Relaxed structures: P-4m2 HgCdTe2(100) [zincblende (110)] on P2/c MgWO4(010)

3 cells of HgCdTe2(100) on 4 of MgWO4(010), with [010] along [100]; the film is strained by +1.2% and −0.3% in the plane and −0.2% along its normal. The learned potential PET-MAD placed the film on the substrate, for up to three pairs of terminations. DFT then relaxed up to 6 Å on each side of the interface, with the rest of the substrate held and the rest of the film rigid, and the same atoms of each slab alone.

The interface (15 Cd, 15 Hg, 32 Mg, 128 O, 30 Te and 32 W atoms), relaxed in r2SCAN+rVV10:
252
Lattice="4.658 0 0 0.1501 19.63 0 0 0 60.48" pbc="T T F"
O 3.467 2.796 7.735
O 1.235 4.578 7.731
O 3.505 7.704 7.735
O 1.273 9.485 7.731
O 3.542 12.611 7.735
O 1.31 14.393 7.731
O 3.58 17.519 7.735
O 1.348 19.3 7.731
Mg 4.661 1.234 8.28
Mg 4.698 6.141 8.28
Mg 4.736 11.049 8.28
Mg 4.773 15.957 8.28
W 2.349 3.686 8.793
W 2.386 8.594 8.793
W 2.424 13.501 8.793
W 2.462 18.409 8.793
O 3.353 0.274 9.313
O 1.312 2.193 9.315
O 3.391 5.181 9.313
O 1.349 7.1 9.315
O 3.428 10.089 9.313
O 1.387 12.008 9.315
O 3.466 14.996 9.313
O 1.424 16.915 9.315
O 3.372 2.739 10.497
O 1.337 4.63 10.493
O 3.409 7.646 10.497
O 1.375 9.537 10.493
O 3.446 12.553 10.497
O 1.412 14.445 10.493
O 3.484 17.461 10.497
O 1.45 19.352 10.493
W 2.339 1.23 10.964
W 2.376 6.137 10.964
W 2.414 11.044 10.964
W 2.451 15.952 10.964
Mg 0.028 3.682 11.756
Mg 0.066 8.589 11.756
Mg 0.103 13.497 11.756
Mg 0.141 18.404 11.756
O 3.526 0.475 12.067
O 1.146 1.978 12.065
O 3.563 5.383 12.067
O 1.184 6.886 12.065
O 3.601 10.29 12.067
O 1.221 11.793 12.065
O 3.638 15.198 12.067
O 1.259 16.701 12.065
O 3.554 2.936 13.426
O 1.161 4.426 13.426
O 3.591 7.843 13.426
O 1.198 9.333 13.426
O 3.629 12.751 13.426
O 1.236 14.241 13.426
O 3.666 17.658 13.426
O 1.273 19.148 13.426
Mg 0.009 1.227 13.703
Mg 0.047 6.134 13.703
Mg 0.084 11.042 13.703
Mg 0.122 15.949 13.703
W 2.357 3.681 14.535
W 2.395 8.588 14.535
W 2.432 13.496 14.535
W 2.47 18.403 14.535
O 3.345 0.318 14.962
O 1.331 2.136 14.962
O 3.383 5.225 14.962
O 1.369 7.044 14.962
O 3.42 10.133 14.962
O 1.407 11.951 14.962
O 3.458 15.04 14.962
O 1.444 16.859 14.962
O 3.364 2.771 16.173
O 1.35 4.59 16.173
O 3.401 7.679 16.173
O 1.388 9.497 16.173
O 3.439 12.586 16.173
O 1.425 14.405 16.173
O 3.477 17.494 16.173
O 1.463 19.312 16.173
W 2.338 1.227 16.6
W 2.376 6.134 16.6
W 2.413 11.042 16.6
W 2.451 15.949 16.6
Mg 0.028 3.681 17.432
Mg 0.066 8.588 17.432
Mg 0.103 13.496 17.432
Mg 0.141 18.403 17.432
O 3.535 0.482 17.709
O 1.142 1.972 17.709
O 3.572 5.389 17.709
O 1.179 6.88 17.709
O 3.61 10.297 17.709
O 1.217 11.787 17.709
O 3.647 15.204 17.709
O 1.254 16.695 17.709
O 3.554 2.936 19.077
O 1.161 4.426 19.077
O 3.591 7.843 19.077
O 1.198 9.333 19.077
O 3.629 12.751 19.077
O 1.236 14.241 19.077
O 3.666 17.658 19.077
O 1.273 19.148 19.077
Mg 0.009 1.227 19.354
Mg 0.047 6.134 19.354
Mg 0.084 11.042 19.354
Mg 0.122 15.949 19.354
W 2.357 3.681 20.186
W 2.395 8.588 20.186
W 2.432 13.496 20.186
W 2.47 18.403 20.186
O 3.345 0.318 20.613
O 1.331 2.136 20.613
O 3.383 5.225 20.613
O 1.369 7.044 20.613
O 3.42 10.133 20.613
O 1.407 11.951 20.613
O 3.458 15.04 20.613
O 1.444 16.859 20.613
O 3.364 2.771 21.824
O 1.35 4.59 21.824
O 3.401 7.679 21.824
O 1.388 9.497 21.824
O 3.439 12.586 21.824
O 1.425 14.405 21.824
O 3.477 17.494 21.824
O 1.463 19.312 21.824
W 2.338 1.227 22.251
W 2.376 6.134 22.251
W 2.413 11.042 22.251
W 2.451 15.949 22.251
Mg 0.028 3.681 23.083
Mg 0.066 8.588 23.083
Mg 0.103 13.496 23.083
Mg 0.141 18.403 23.083
O 3.535 0.482 23.361
O 1.142 1.972 23.361
O 3.572 5.389 23.361
O 1.179 6.88 23.361
O 3.61 10.297 23.361
O 1.217 11.787 23.361
O 3.647 15.204 23.361
O 1.254 16.695 23.361
O 3.561 2.938 24.719
O 1.188 4.442 24.726
O 3.607 12.744 24.746
O 1.224 14.226 24.74
O 3.64 17.644 24.705
O 1.266 19.154 24.705
O 3.599 7.855 24.756
O 1.218 9.335 24.761
Mg 0.012 1.229 25.018
Mg 0.074 6.154 25.037
Mg 0.086 11.044 25.045
Mg 4.756 15.932 25.023
W 2.375 3.69 25.826
W 2.456 18.397 25.806
W 2.411 8.6 25.869
W 2.419 13.491 25.852
O 3.34 0.286 26.256
O 1.34 2.171 26.268
O 3.436 5.196 26.291
O 1.414 7.056 26.31
O 3.432 10.126 26.318
O 1.397 11.963 26.319
O 3.412 15.032 26.28
O 1.387 16.898 26.27
O 3.414 2.704 27.45
O 3.436 17.468 27.439
O 1.415 19.379 27.431
O 1.388 4.618 27.476
O 3.481 7.633 27.513
O 1.394 9.52 27.539
O 3.442 12.581 27.514
O 1.347 14.459 27.485
W 2.342 1.219 27.937
W 2.453 6.118 27.98
W 2.415 11.058 28.012
W 2.373 15.972 27.961
Mg 0.056 3.666 28.508
Mg 4.775 18.393 28.462
Mg 4.74 13.523 28.638
Mg 0.087 8.592 28.665
O 3.431 0.301 29.007
O 1.255 2.114 29.021
O 3.514 15.131 29.009
O 3.544 5.223 29.077
O 1.325 6.962 29.055
O 3.557 10.221 29.08
O 1.304 11.922 29.102
O 1.286 16.869 29.054
Te 4.382 7.731 31.679
Te 4.441 1.256 31.763
Te 0.137 14.055 31.756
Cd 2.045 6.35 32.261
Cd 2.465 12.7 32.364
Cd 2.268 19.567 32.472
Hg 4.558 2.653 34.149
Hg 4.495 9.109 34.099
Hg 4.654 15.69 34.073
Te 2.203 4.326 34.167
Te 2.319 17.346 34.16
Te 2.19 10.726 34.268
Te 4.491 1.012 36.468
Cd 2.209 5.951 36.466
Te 4.541 7.556 36.468
Cd 2.259 12.495 36.466
Te 4.591 14.099 36.468
Cd 2.309 19.038 36.466
Hg 4.52 2.679 38.767
Te 2.192 4.315 38.766
Hg 4.57 9.223 38.767
Te 2.242 10.858 38.766
Hg 4.62 15.766 38.767
Te 2.292 17.401 38.766
Te 4.491 1.012 41.068
Cd 2.209 5.951 41.066
Te 4.541 7.556 41.068
Cd 2.259 12.495 41.066
Te 4.591 14.099 41.068
Cd 2.309 19.038 41.066
Hg 4.52 2.679 43.367
Te 2.192 4.315 43.366
Hg 4.57 9.223 43.367
Te 2.242 10.858 43.366
Hg 4.62 15.766 43.367
Te 2.292 17.401 43.366
Te 4.491 1.012 45.668
Cd 2.209 5.951 45.666
Te 4.541 7.556 45.668
Cd 2.259 12.495 45.666
Te 4.591 14.099 45.668
Cd 2.309 19.038 45.666
Hg 4.52 2.679 47.968
Te 2.192 4.315 47.967
Hg 4.57 9.223 47.968
Te 2.242 10.858 47.967
Hg 4.62 15.766 47.968
Te 2.292 17.401 47.967
Te 4.486 0.974 50.251
Cd 2.205 5.888 50.335
Te 4.537 7.517 50.251
Cd 2.255 12.432 50.335
Te 4.587 14.06 50.251
Cd 2.305 18.975 50.335
Hg 4.526 3.14 51.99
Hg 4.576 9.683 51.99
Hg 4.626 16.227 51.99
Te 2.194 4.442 52.766
Te 2.244 10.985 52.766
Te 2.294 17.528 52.766

The strained slab of P-4m2 HgCdTe2(100) [zincblende (110)] alone (15 Cd, 15 Hg and 30 Te atoms), relaxed in r2SCAN+rVV10:
60
Lattice="4.658 0 0 0.1501 19.63 0 0 0 34.56" pbc="T T F"
Te 4.492 1.143 6.732
Te 4.542 7.686 6.732
Te 4.591 14.23 6.732
Cd 2.213 6.4 7.546
Cd 2.262 12.945 7.546
Cd 2.313 19.487 7.545
Hg 4.513 2.58 9.134
Hg 4.563 9.123 9.134
Hg 4.613 15.667 9.135
Te 2.187 4.248 9.294
Te 2.236 10.791 9.294
Te 2.286 17.335 9.294
Te 4.491 1.024 11.543
Cd 2.21 5.963 11.541
Te 4.541 7.568 11.543
Cd 2.26 12.506 11.541
Te 4.591 14.111 11.543
Cd 2.31 19.05 11.541
Hg 4.52 2.691 13.843
Te 2.192 4.327 13.842
Hg 4.57 9.235 13.843
Te 2.242 10.87 13.842
Hg 4.62 15.778 13.843
Te 2.292 17.413 13.842
Te 4.491 1.024 16.143
Cd 2.21 5.963 16.142
Te 4.541 7.568 16.143
Cd 2.26 12.506 16.142
Te 4.591 14.111 16.143
Cd 2.31 19.05 16.142
Hg 4.52 2.691 18.443
Te 2.192 4.327 18.442
Hg 4.57 9.235 18.443
Te 2.242 10.87 18.442
Hg 4.62 15.778 18.443
Te 2.292 17.413 18.442
Te 4.491 1.024 20.744
Cd 2.21 5.963 20.742
Te 4.541 7.568 20.744
Cd 2.26 12.506 20.742
Te 4.591 14.111 20.744
Cd 2.31 19.05 20.742
Hg 4.52 2.691 23.043
Te 2.192 4.327 23.042
Hg 4.57 9.235 23.043
Te 2.242 10.87 23.042
Hg 4.62 15.778 23.043
Te 2.292 17.413 23.042
Te 4.487 0.985 25.326
Te 4.537 7.529 25.326
Te 4.587 14.072 25.326
Cd 2.205 5.9 25.41
Cd 2.255 12.444 25.41
Cd 2.306 18.987 25.41
Hg 4.527 3.152 27.065
Hg 4.577 9.695 27.065
Hg 4.627 16.239 27.065
Te 2.194 4.454 27.841
Te 2.244 10.997 27.841
Te 2.294 17.54 27.841

The interface (15 Cd, 15 Hg, 32 Mg, 128 O, 30 Te and 32 W atoms), relaxed in r2SCAN+rVV10:
252
Lattice="4.658 0 0 0.1501 19.63 0 0 0 60.48" pbc="T T F"
O 3.467 2.796 7.7
O 1.235 4.578 7.697
O 3.505 7.704 7.7
O 1.273 9.485 7.697
O 3.542 12.611 7.7
O 1.31 14.393 7.697
O 3.58 17.519 7.7
O 1.348 19.3 7.697
Mg 4.661 1.234 8.245
Mg 4.698 6.141 8.245
Mg 4.736 11.049 8.245
Mg 4.773 15.957 8.245
W 2.349 3.686 8.759
W 2.386 8.594 8.759
W 2.424 13.501 8.759
W 2.462 18.409 8.759
O 3.353 0.274 9.279
O 1.312 2.193 9.281
O 3.391 5.181 9.279
O 1.349 7.1 9.281
O 3.428 10.089 9.279
O 1.387 12.008 9.281
O 3.466 14.996 9.279
O 1.424 16.915 9.281
O 3.372 2.739 10.463
O 1.337 4.63 10.459
O 3.409 7.646 10.463
O 1.375 9.537 10.459
O 3.446 12.553 10.463
O 1.412 14.445 10.459
O 3.484 17.461 10.463
O 1.45 19.352 10.459
W 2.339 1.23 10.93
W 2.376 6.137 10.93
W 2.414 11.044 10.93
W 2.451 15.952 10.93
Mg 0.028 3.682 11.722
Mg 0.066 8.589 11.722
Mg 0.103 13.497 11.722
Mg 0.141 18.404 11.722
O 3.526 0.475 12.032
O 1.146 1.978 12.031
O 3.563 5.383 12.032
O 1.184 6.886 12.031
O 3.601 10.29 12.032
O 1.221 11.793 12.031
O 3.638 15.198 12.032
O 1.259 16.701 12.031
O 3.554 2.936 13.391
O 1.161 4.426 13.391
O 3.591 7.843 13.391
O 1.198 9.333 13.391
O 3.629 12.751 13.391
O 1.236 14.241 13.391
O 3.666 17.658 13.391
O 1.273 19.148 13.391
Mg 0.009 1.227 13.668
Mg 0.047 6.134 13.668
Mg 0.084 11.042 13.668
Mg 0.122 15.949 13.668
W 2.357 3.681 14.5
W 2.395 8.588 14.5
W 2.432 13.496 14.5
W 2.47 18.403 14.5
O 3.345 0.318 14.928
O 1.331 2.136 14.928
O 3.383 5.225 14.928
O 1.369 7.044 14.928
O 3.42 10.133 14.928
O 1.407 11.951 14.928
O 3.458 15.04 14.928
O 1.444 16.859 14.928
O 3.364 2.771 16.139
O 1.35 4.59 16.139
O 3.401 7.679 16.139
O 1.388 9.497 16.139
O 3.439 12.586 16.139
O 1.425 14.405 16.139
O 3.477 17.494 16.139
O 1.463 19.312 16.139
W 2.338 1.227 16.566
W 2.376 6.134 16.566
W 2.413 11.042 16.566
W 2.451 15.949 16.566
Mg 0.028 3.681 17.398
Mg 0.066 8.588 17.398
Mg 0.103 13.496 17.398
Mg 0.141 18.403 17.398
O 3.535 0.482 17.675
O 1.142 1.972 17.675
O 3.572 5.389 17.675
O 1.179 6.88 17.675
O 3.61 10.297 17.675
O 1.217 11.787 17.675
O 3.647 15.204 17.675
O 1.254 16.695 17.675
O 3.554 2.936 19.042
O 1.161 4.426 19.042
O 3.591 7.843 19.042
O 1.198 9.333 19.042
O 3.629 12.751 19.042
O 1.236 14.241 19.042
O 3.666 17.658 19.042
O 1.273 19.148 19.042
Mg 0.009 1.227 19.32
Mg 0.047 6.134 19.32
Mg 0.084 11.042 19.32
Mg 0.122 15.949 19.32
W 2.357 3.681 20.152
W 2.395 8.588 20.152
W 2.432 13.496 20.152
W 2.47 18.403 20.152
O 3.345 0.318 20.579
O 1.331 2.136 20.579
O 3.383 5.225 20.579
O 1.369 7.044 20.579
O 3.42 10.133 20.579
O 1.407 11.951 20.579
O 3.458 15.04 20.579
O 1.444 16.859 20.579
O 3.364 2.771 21.79
O 1.35 4.59 21.79
O 3.401 7.679 21.79
O 1.388 9.497 21.79
O 3.439 12.586 21.79
O 1.425 14.405 21.79
O 3.477 17.494 21.79
O 1.463 19.312 21.79
W 2.338 1.227 22.217
W 2.376 6.134 22.217
W 2.413 11.042 22.217
W 2.451 15.949 22.217
Mg 0.028 3.681 23.049
Mg 0.066 8.588 23.049
Mg 0.103 13.496 23.049
Mg 0.141 18.403 23.049
O 3.535 0.482 23.326
O 1.142 1.972 23.326
O 3.572 5.389 23.326
O 1.179 6.88 23.326
O 3.61 10.297 23.326
O 1.217 11.787 23.326
O 3.647 15.204 23.326
O 1.254 16.695 23.326
O 3.561 2.936 24.685
O 1.188 4.439 24.69
O 3.6 7.853 24.714
O 1.217 9.335 24.718
O 3.611 12.747 24.711
O 1.228 14.23 24.705
O 3.643 17.645 24.681
O 1.27 19.152 24.679
Mg 0.012 1.228 24.986
Mg 0.072 6.151 24.998
Mg 0.085 11.043 25.006
Mg 4.759 15.934 24.993
W 2.373 3.688 25.791
W 2.409 8.597 25.825
W 2.42 13.49 25.817
W 2.457 18.396 25.782
O 3.344 0.284 26.233
O 1.341 2.169 26.237
O 1.394 16.894 26.245
O 3.435 5.193 26.255
O 1.412 7.056 26.268
O 3.431 10.122 26.278
O 1.397 11.964 26.277
O 3.42 15.028 26.256
O 3.414 2.706 27.418
O 1.387 4.62 27.438
O 3.445 17.459 27.422
O 1.422 19.375 27.41
O 3.478 7.632 27.467
O 1.391 9.518 27.488
O 3.442 12.571 27.475
O 1.354 14.455 27.452
W 2.345 1.221 27.912
W 2.449 6.121 27.944
W 2.385 15.963 27.938
W 2.415 11.048 27.972
Mg 4.779 18.396 28.445
Mg 0.056 3.674 28.467
Mg 0.087 8.589 28.606
Mg 4.743 13.51 28.585
O 3.435 0.312 28.988
O 1.252 2.12 28.989
O 3.544 5.23 29.038
O 1.322 6.974 29.011
O 3.548 10.202 29.044
O 1.293 11.909 29.05
O 3.51 15.106 28.999
O 1.288 16.856 29.024
Te 4.443 7.774 31.698
Te 0.323 14.153 31.725
Te 4.613 1.236 31.782
Hg 2.091 6.433 32.344
Hg 2.669 12.854 32.432
Hg 2.441 19.595 32.517
Cd 4.653 2.699 34.149
Cd 4.604 9.184 34.113
Cd 0.153 15.727 34.078
Te 2.313 4.328 34.157
Te 2.3 10.776 34.231
Te 2.476 17.343 34.172
Te 4.625 1.059 36.46
Hg 2.345 5.966 36.461
Te 4.675 7.602 36.46
Hg 2.395 12.51 36.461
Te 4.725 14.145 36.46
Hg 2.445 19.053 36.461
Cd 4.642 2.695 38.76
Te 2.316 4.3 38.762
Cd 4.692 9.238 38.76
Te 2.366 10.843 38.762
Cd 4.742 15.782 38.76
Te 2.416 17.386 38.762
Te 4.625 1.059 41.06
Hg 2.345 5.966 41.061
Te 4.675 7.602 41.06
Hg 2.395 12.51 41.061
Te 4.725 14.145 41.06
Hg 2.445 19.053 41.061
Cd 4.642 2.695 43.36
Te 2.316 4.3 43.362
Cd 4.692 9.238 43.36
Te 2.366 10.843 43.362
Cd 4.742 15.782 43.36
Te 2.416 17.386 43.362
Te 4.625 1.059 45.66
Hg 2.345 5.966 45.661
Te 4.675 7.602 45.66
Hg 2.395 12.51 45.661
Te 4.725 14.145 45.66
Hg 2.445 19.053 45.661
Cd 4.642 2.695 47.96
Te 2.316 4.3 47.962
Cd 4.692 9.238 47.96
Te 2.366 10.843 47.962
Cd 4.742 15.782 47.96
Te 2.416 17.386 47.962
Te 4.622 0.981 50.21
Te 4.672 7.524 50.21
Te 4.722 14.068 50.21
Hg 2.344 5.848 50.372
Hg 2.394 12.392 50.372
Hg 2.444 18.935 50.372
Cd 4.643 3.124 51.972
Cd 4.693 9.668 51.972
Cd 4.743 16.211 51.972
Te 2.315 4.431 52.785
Te 2.365 10.974 52.785
Te 2.415 17.517 52.785

The strained slab of P-4m2 HgCdTe2(100) [zincblende (110)] alone (15 Cd, 15 Hg and 30 Te atoms), relaxed in r2SCAN+rVV10:
60
Lattice="4.658 0 0 0.1501 19.63 0 0 0 34.56" pbc="T T F"
Te 4.638 1.168 6.733
Te 4.688 7.712 6.733
Te 4.737 14.255 6.733
Hg 2.361 6.444 7.534
Hg 2.411 12.987 7.534
Hg 2.462 19.53 7.533
Cd 4.65 2.634 9.132
Cd 4.699 9.177 9.132
Cd 4.749 15.721 9.132
Te 2.324 4.26 9.255
Te 2.374 10.803 9.255
Te 2.424 17.346 9.255
Te 4.635 1.063 11.514
Hg 2.355 5.971 11.515
Te 4.685 7.606 11.514
Hg 2.405 12.514 11.515
Te 4.735 14.15 11.514
Hg 2.455 19.058 11.515
Cd 4.652 2.7 13.814
Te 2.326 4.304 13.816
Cd 4.702 9.243 13.814
Te 2.376 10.847 13.816
Cd 4.752 15.786 13.814
Te 2.426 17.391 13.816
Te 4.635 1.063 16.114
Hg 2.355 5.971 16.115
Te 4.685 7.606 16.114
Hg 2.405 12.514 16.115
Te 4.735 14.15 16.114
Hg 2.455 19.058 16.115
Cd 4.652 2.7 18.414
Te 2.326 4.304 18.416
Cd 4.702 9.243 18.414
Te 2.376 10.847 18.416
Cd 4.752 15.786 18.414
Te 2.426 17.391 18.416
Te 4.635 1.063 20.714
Hg 2.355 5.971 20.715
Te 4.685 7.606 20.714
Hg 2.405 12.514 20.715
Te 4.735 14.15 20.714
Hg 2.455 19.058 20.715
Cd 4.652 2.7 23.014
Te 2.326 4.304 23.016
Cd 4.702 9.243 23.014
Te 2.376 10.847 23.016
Cd 4.752 15.786 23.014
Te 2.426 17.391 23.016
Te 4.632 0.985 25.264
Te 4.682 7.529 25.264
Te 4.732 14.072 25.264
Hg 2.354 5.853 25.425
Hg 2.404 12.396 25.425
Hg 2.454 18.94 25.425
Cd 4.653 3.129 27.025
Cd 4.703 9.672 27.025
Cd 4.753 16.216 27.025
Te 2.325 4.435 27.839
Te 2.375 10.978 27.839
Te 2.425 17.522 27.839
